Relaxed structures: In2Se3-tet on PtO2

In the stack, the two sheets are strained by up to about 3% to share a cell.

The stack (In8O14Pt7Se12), relaxed in r2SCAN+rVV10:
41
Lattice="8.1571 0 0 -4.0785 7.0642 0 0 0 25.6587" pbc="T T F"
O 3.498 0.68 6.977
O 0.583 1.68 6.98
O 5.82 2.69 6.978
O 2.914 3.696 6.979
O 0.001 4.707 6.972
O -2.919 5.72 6.976
O 2.332 6.728 6.98
Pt -0.585 3.028 7.945
Pt 4.658 4.038 7.95
Pt 1.747 5.043 7.946
Pt -1.165 6.057 7.939
Pt -0.001 0 7.955
Pt 5.243 1.01 7.952
Pt 2.331 2.018 7.952
O 1.753 0.334 8.922
O 6.99 1.348 8.927
O 4.079 2.356 8.928
O 1.156 3.362 8.919
O -1.748 4.381 8.909
O 3.493 5.383 8.926
O 0.583 6.384 8.914
Se 0.308 0.168 11.927
Se 4.386 0.178 11.937
Se -1.727 3.694 11.942
Se 2.355 3.703 11.93
In 0.314 2.523 13.148
In -1.729 6.058 13.147
In 2.352 6.057 13.147
In 4.389 2.525 13.152
Se 0.311 2.524 15.665
Se 4.387 2.525 15.669
Se -1.73 6.057 15.665
Se 2.348 6.057 15.665
In 2.352 1.348 17.343
In 6.43 1.348 17.343
In 0.313 4.879 17.343
In 4.391 4.879 17.343
Se 0.311 0.17 18.638
Se 4.39 0.17 18.639
Se -1.727 3.702 18.639
Se 2.35 3.703 18.639
